Relaxed structures: P4/nmm ThOTe(001) on Imma SiB3(010)

6 cells of ThOTe(001) on 2 of SiB3(010), with [100] along [100]; the film is strained by +1.1% and +0.1% in the plane and −0.5% along its normal. The learned potential PET-MAD placed the film on the substrate, for up to three pairs of terminations. DFT then relaxed up to 6 Å on each side of the interface, with the rest of the substrate held and the rest of the film rigid, and the same atoms of each slab alone.

The interface (192 B, 36 O, 64 Si, 36 Te and 36 Th atoms), relaxed in r2SCAN+rVV10:
364
Lattice="0 8.3524 0 -12.3993 0 0 0 0 60.48" pbc="T T F"
Si -6.38 2.188 6.555
Si -0.181 2.188 6.555
Si -8.672 2.213 6.96
Si -2.472 2.213 6.96
Si -9.319 4.143 7.909
Si -3.119 4.143 7.909
Si -6.202 0.407 7.95
Si -0.002 0.407 7.95
B -9.257 0.926 8.443
B -3.057 0.926 8.443
B -6.242 3.218 8.438
B -0.043 3.218 8.438
B -6.247 4.951 8.607
B -0.047 4.951 8.607
B -9.27 7.538 8.575
B -3.07 7.538 8.575
B -10.704 0.028 8.913
B -4.505 0.028 8.913
B -11.004 4.169 8.919
B -4.804 4.169 8.919
B -7.66 4.168 9.021
B -1.46 4.168 9.021
B -7.855 8.35 9.019
B -1.655 8.35 9.019
B -11.456 5.649 9.831
B -5.256 5.649 9.831
B -10.282 6.888 9.82
B -4.083 6.888 9.82
B -10.263 1.465 9.863
B -8.329 1.456 9.924
B -4.063 1.465 9.863
B -2.129 1.456 9.924
B -11.429 2.712 9.861
B -7.17 2.706 9.94
B -5.229 2.712 9.861
B -0.97 2.706 9.94
B -7.161 5.648 9.896
B -0.961 5.648 9.896
B -8.34 6.876 9.887
B -2.141 6.876 9.887
B -10.971 4.192 10.737
B -4.771 4.192 10.737
B -10.735 8.346 10.731
B -4.536 8.346 10.731
B -7.587 4.184 10.826
B -1.388 4.184 10.826
B -7.924 8.328 10.821
B -1.724 8.328 10.821
B -9.332 0.897 11.285
B -3.132 0.897 11.285
B -12.37 3.274 11.285
B -6.17 3.274 11.285
B -12.374 5.107 11.287
B -6.175 5.107 11.287
B -9.339 7.417 11.275
B -3.14 7.417 11.275
Si -9.285 4.177 11.817
Si -3.085 4.177 11.817
Si -6.223 8.349 11.813
Si -0.023 8.349 11.813
Si -9.693 1.936 13
Si -3.494 1.936 13
Si -12.005 2.24 13
Si -5.806 2.24 13
Si -12.005 6.112 13
Si -5.806 6.112 13
Si -9.693 6.417 13
Si -3.494 6.417 13
Si -6.215 0 14.196
Si -0.016 0 14.196
Si -9.284 4.176 14.196
Si -3.084 4.176 14.196
B -9.315 0.926 14.721
B -3.116 0.926 14.721
B -12.383 3.25 14.721
B -6.184 3.25 14.721
B -12.383 5.103 14.721
B -6.184 5.103 14.721
B -9.315 7.426 14.721
B -3.116 7.426 14.721
B -7.912 0 15.201
B -1.712 0 15.201
B -7.587 4.176 15.201
B -1.388 4.176 15.201
B -10.718 0 15.267
B -4.519 0 15.267
B -10.98 4.176 15.267
B -4.781 4.176 15.267
B -8.337 1.463 16.116
B -2.137 1.463 16.116
B -7.162 2.713 16.116
B -0.963 2.713 16.116
B -7.162 5.639 16.116
B -0.963 5.639 16.116
B -8.337 6.89 16.116
B -2.137 6.89 16.116
B -10.262 1.463 16.155
B -4.062 1.463 16.155
B -11.437 2.713 16.155
B -5.237 2.713 16.155
B -11.437 5.639 16.155
B -5.237 5.639 16.155
B -10.262 6.89 16.155
B -4.062 6.89 16.155
B -7.881 0 17.005
B -1.681 0 17.005
B -7.619 4.176 17.005
B -1.419 4.176 17.005
B -10.687 0 17.07
B -4.488 0 17.07
B -11.011 4.176 17.07
B -4.812 4.176 17.07
B -9.284 0.926 17.55
B -3.084 0.926 17.55
B -6.215 3.25 17.55
B -0.016 3.25 17.55
B -6.215 5.103 17.55
B -0.016 5.103 17.55
B -9.284 7.426 17.55
B -3.084 7.426 17.55
Si -12.383 0 18.075
Si -6.184 0 18.075
Si -9.315 4.176 18.075
Si -3.116 4.176 18.075
Si -8.905 1.936 19.271
Si -2.706 1.936 19.271
Si -6.594 2.24 19.271
Si -0.394 2.24 19.271
Si -6.594 6.112 19.271
Si -0.394 6.112 19.271
Si -8.905 6.417 19.271
Si -2.706 6.417 19.271
Si -12.383 0 20.467
Si -6.184 0 20.467
Si -9.315 4.176 20.467
Si -3.116 4.176 20.467
B -9.284 0.926 20.993
B -3.084 0.926 20.993
B -6.215 3.25 20.993
B -0.016 3.25 20.993
B -6.215 5.103 20.993
B -0.016 5.103 20.993
B -9.284 7.426 20.993
B -3.084 7.426 20.993
B -10.687 0 21.473
B -7.881 0 21.538
B -4.488 0 21.473
B -1.681 0 21.538
B -11.011 4.176 21.473
B -7.619 4.176 21.538
B -4.812 4.176 21.473
B -1.419 4.176 21.538
B -10.262 1.463 22.387
B -8.337 1.463 22.427
B -4.062 1.463 22.387
B -2.137 1.463 22.427
B -11.437 2.713 22.387
B -7.162 2.713 22.427
B -5.237 2.713 22.387
B -0.963 2.713 22.427
B -11.437 5.639 22.387
B -7.162 5.639 22.427
B -5.237 5.639 22.387
B -0.963 5.639 22.427
B -10.262 6.89 22.387
B -8.337 6.89 22.427
B -4.062 6.89 22.387
B -2.137 6.89 22.427
B -10.718 0 23.276
B -7.912 0 23.341
B -4.519 0 23.276
B -1.712 0 23.341
B -10.98 4.176 23.276
B -7.587 4.176 23.341
B -4.781 4.176 23.276
B -1.388 4.176 23.341
B -9.315 0.926 23.821
B -3.116 0.926 23.821
B -12.383 3.25 23.821
B -6.184 3.25 23.821
B -12.383 5.103 23.821
B -6.184 5.103 23.821
B -9.315 7.426 23.821
B -3.116 7.426 23.821
Si -6.215 0 24.346
Si -0.016 0 24.346
Si -9.284 4.176 24.346
Si -3.084 4.176 24.346
Si -9.693 1.936 25.542
Si -3.494 1.936 25.542
Si -12.005 2.24 25.542
Si -5.806 2.24 25.542
Si -12.005 6.112 25.542
Si -5.806 6.112 25.542
Si -9.693 6.417 25.542
Si -3.494 6.417 25.542
Si -9.279 4.25 26.736
Si -3.088 4.272 26.742
Si -0.009 8.276 26.742
Si -6.229 8.271 26.758
B -9.317 0.815 27.206
B -3.126 0.843 27.167
B -12.381 3.357 27.16
B -6.188 3.351 27.179
B -12.369 5.19 27.337
B -6.194 5.191 27.347
B -9.321 7.339 27.375
B -3.124 7.363 27.354
B -1.381 4.255 27.728
B -1.714 8.32 27.724
B -10.974 4.222 27.796
B -7.595 4.221 27.75
B -4.79 4.253 27.816
B -10.727 8.283 27.848
B -7.912 8.283 27.797
B -4.527 8.315 27.825
B -2.146 1.507 28.445
B -10.268 1.454 28.547
B -8.335 1.458 28.521
B -4.056 1.503 28.515
B -11.448 2.696 28.509
B -7.156 2.695 28.495
B -5.252 2.727 28.53
B -0.959 2.724 28.455
B -7.196 5.593 28.819
B -0.959 5.619 28.816
B -2.107 6.959 28.823
B -11.413 5.589 28.858
B -5.238 5.622 28.877
B -10.273 6.912 28.902
B -8.341 6.914 28.864
B -4.075 6.952 28.898
B -1.657 0.222 29.513
B -1.417 4.021 29.537
B -4.493 0.204 29.634
B -10.991 3.993 29.601
B -7.644 3.994 29.569
B -4.832 4.033 29.644
B -10.699 0.164 29.692
B -7.877 0.165 29.651
B -9.287 1.18 30.004
B -3.069 1.179 29.951
B -6.23 3.013 29.986
B -0.021 3.023 29.952
Si -3.107 3.21 30.235
B -6.282 4.906 30.202
B -0.008 4.865 30.184
B -3.03 7.719 30.207
B -9.284 7.605 30.268
Si -0.023 0.996 30.391
Si -9.317 3.245 30.41
Si -6.155 0.962 30.482
Si -6.583 6.204 31.747
Si -0.166 6.054 31.783
Si -2.415 6.934 31.951
Si -9.063 6.623 32.136
Te -9.523 4.035 32.954
Te -1.055 0.587 33.135
Te -5.224 0.62 33.183
Te -5.191 4.555 33.333
Te -9.302 0.682 33.36
Te -1.132 4.346 33.429
Th -11.292 6.649 34.591
Th -7.259 6.744 34.661
Th -3.129 6.681 34.841
Th -7.252 2.524 34.89
Th -3.178 2.486 34.936
Th -11.39 2.47 34.965
O -9.316 6.626 35.943
O -3.141 0.428 36.045
O -1.046 6.696 36.049
O -11.402 0.374 36.077
O -7.246 0.421 36.102
O -5.21 2.505 36.135
O -1.082 2.455 36.117
O -9.319 2.55 36.133
O -11.346 4.601 36.057
O -7.299 4.615 36.051
O -3.155 4.6 36.115
O -5.214 6.732 36.065
Th -9.321 0.385 37.303
Th -5.221 4.633 37.346
Th -1.044 4.634 37.323
Th -5.221 0.398 37.391
Th -1.042 0.374 37.369
Th -9.32 4.626 37.351
Te -11.396 2.507 38.817
Te -7.263 2.507 38.817
Te -3.13 2.507 38.817
Te -11.396 6.683 38.817
Te -7.263 6.683 38.817
Te -3.13 6.683 38.817
Te -9.329 0.419 40.933
Te -5.196 0.419 40.933
Te -1.063 0.419 40.933
Te -9.329 4.595 40.933
Te -5.196 4.595 40.933
Te -1.063 4.595 40.933
Th -11.396 2.507 42.414
Th -7.263 2.507 42.414
Th -3.13 2.507 42.414
Th -11.396 6.683 42.414
Th -7.263 6.683 42.414
Th -3.13 6.683 42.414
O -11.396 0.419 43.688
O -7.263 0.419 43.688
O -3.13 0.419 43.688
O -9.329 2.507 43.688
O -5.196 2.507 43.688
O -1.063 2.507 43.688
O -11.396 4.595 43.688
O -7.263 4.595 43.688
O -3.13 4.595 43.688
O -9.329 6.683 43.688
O -5.196 6.683 43.688
O -1.063 6.683 43.688
Th -9.329 0.419 44.962
Th -5.196 0.419 44.962
Th -1.063 0.419 44.962
Th -9.329 4.595 44.962
Th -5.196 4.595 44.962
Th -1.063 4.595 44.962
Te -11.396 2.507 46.442
Te -7.263 2.507 46.442
Te -3.13 2.507 46.442
Te -11.396 6.683 46.442
Te -7.263 6.683 46.442
Te -3.13 6.683 46.442
Te -9.329 0.419 48.559
Te -5.196 0.419 48.559
Te -1.063 0.419 48.559
Te -9.329 4.595 48.559
Te -5.196 4.595 48.559
Te -1.063 4.595 48.559
Th -11.4 2.507 50.013
Th -7.266 2.507 50.013
Th -3.133 2.507 50.013
Th -11.4 6.683 50.013
Th -7.266 6.683 50.013
Th -3.133 6.683 50.013
O -11.397 0.421 51.273
O -7.264 0.421 51.273
O -3.131 0.421 51.273
O -9.329 2.507 51.269
O -5.196 2.507 51.269
O -1.063 2.507 51.269
O -11.397 4.597 51.273
O -7.264 4.597 51.273
O -3.131 4.597 51.273
O -9.329 6.683 51.269
O -5.196 6.683 51.269
O -1.063 6.683 51.269
Th -9.335 0.42 52.499
Th -5.202 0.42 52.499
Th -1.069 0.42 52.499
Th -9.335 4.596 52.499
Th -5.202 4.596 52.499
Th -1.069 4.596 52.499
Te -11.399 2.509 54.039
Te -7.266 2.509 54.039
Te -3.133 2.509 54.039
Te -11.399 6.685 54.039
Te -7.266 6.685 54.039
Te -3.133 6.685 54.039

The strained slab of P4/nmm ThOTe(001) alone (36 O, 36 Te and 36 Th atoms), relaxed in r2SCAN+rVV10:
108
Lattice="0 8.3524 0 -12.3993 0 0 0 0 34.56" pbc="T T F"
Te -9.336 0.524 6.847
Te -5.203 0.525 6.847
Te -1.07 0.524 6.847
Te -9.336 4.701 6.847
Te -5.203 4.701 6.847
Te -1.07 4.701 6.847
Th -11.403 2.613 8.422
Th -7.27 2.613 8.422
Th -3.137 2.613 8.422
Th -11.403 6.789 8.422
Th -7.27 6.789 8.422
Th -3.137 6.789 8.422
O -11.402 0.524 9.681
O -7.269 0.524 9.681
O -3.136 0.524 9.681
O -9.335 2.613 9.674
O -5.202 2.613 9.674
O -1.069 2.613 9.674
O -11.402 4.701 9.681
O -7.269 4.701 9.681
O -3.136 4.701 9.681
O -9.335 6.789 9.674
O -5.202 6.789 9.674
O -1.069 6.789 9.674
Th -9.336 0.525 10.94
Th -5.203 0.525 10.94
Th -1.069 0.525 10.94
Th -9.336 4.701 10.94
Th -5.203 4.701 10.94
Th -1.07 4.701 10.94
Te -11.402 2.613 12.412
Te -7.269 2.613 12.412
Te -3.136 2.613 12.412
Te -11.402 6.789 12.412
Te -7.269 6.789 12.412
Te -3.136 6.789 12.412
Te -9.335 0.525 14.528
Te -5.202 0.525 14.528
Te -1.069 0.525 14.528
Te -9.335 4.701 14.528
Te -5.202 4.701 14.528
Te -1.069 4.701 14.528
Th -11.402 2.613 16.009
Th -7.269 2.613 16.009
Th -3.136 2.613 16.009
Th -11.402 6.789 16.009
Th -7.269 6.789 16.009
Th -3.136 6.789 16.009
O -11.402 0.525 17.283
O -7.269 0.525 17.283
O -3.136 0.525 17.283
O -9.335 2.613 17.283
O -5.202 2.613 17.283
O -1.069 2.613 17.283
O -11.402 4.701 17.283
O -7.269 4.701 17.283
O -3.136 4.701 17.283
O -9.335 6.789 17.283
O -5.202 6.789 17.283
O -1.069 6.789 17.283
Th -9.335 0.525 18.557
Th -5.202 0.525 18.557
Th -1.069 0.525 18.557
Th -9.335 4.701 18.557
Th -5.202 4.701 18.557
Th -1.069 4.701 18.557
Te -11.402 2.613 20.037
Te -7.269 2.613 20.037
Te -3.136 2.613 20.037
Te -11.402 6.789 20.037
Te -7.269 6.789 20.037
Te -3.136 6.789 20.037
Te -9.335 0.525 22.154
Te -5.202 0.525 22.154
Te -1.069 0.525 22.154
Te -9.335 4.701 22.154
Te -5.202 4.701 22.154
Te -1.069 4.701 22.154
Th -11.406 2.613 23.608
Th -7.273 2.613 23.608
Th -3.139 2.613 23.608
Th -11.406 6.789 23.608
Th -7.273 6.789 23.608
Th -3.139 6.789 23.608
O -11.403 0.527 24.868
O -7.27 0.527 24.868
O -3.137 0.527 24.868
O -9.335 2.613 24.864
O -5.202 2.613 24.864
O -1.069 2.613 24.864
O -11.403 4.703 24.868
O -7.27 4.703 24.868
O -3.137 4.703 24.868
O -9.335 6.789 24.864
O -5.202 6.789 24.864
O -1.069 6.789 24.864
Th -9.341 0.526 26.094
Th -5.208 0.526 26.094
Th -1.075 0.526 26.094
Th -9.341 4.702 26.094
Th -5.208 4.702 26.094
Th -1.075 4.702 26.094
Te -11.406 2.614 27.634
Te -7.272 2.614 27.634
Te -3.139 2.614 27.634
Te -11.406 6.791 27.634
Te -7.272 6.791 27.634
Te -3.139 6.791 27.634
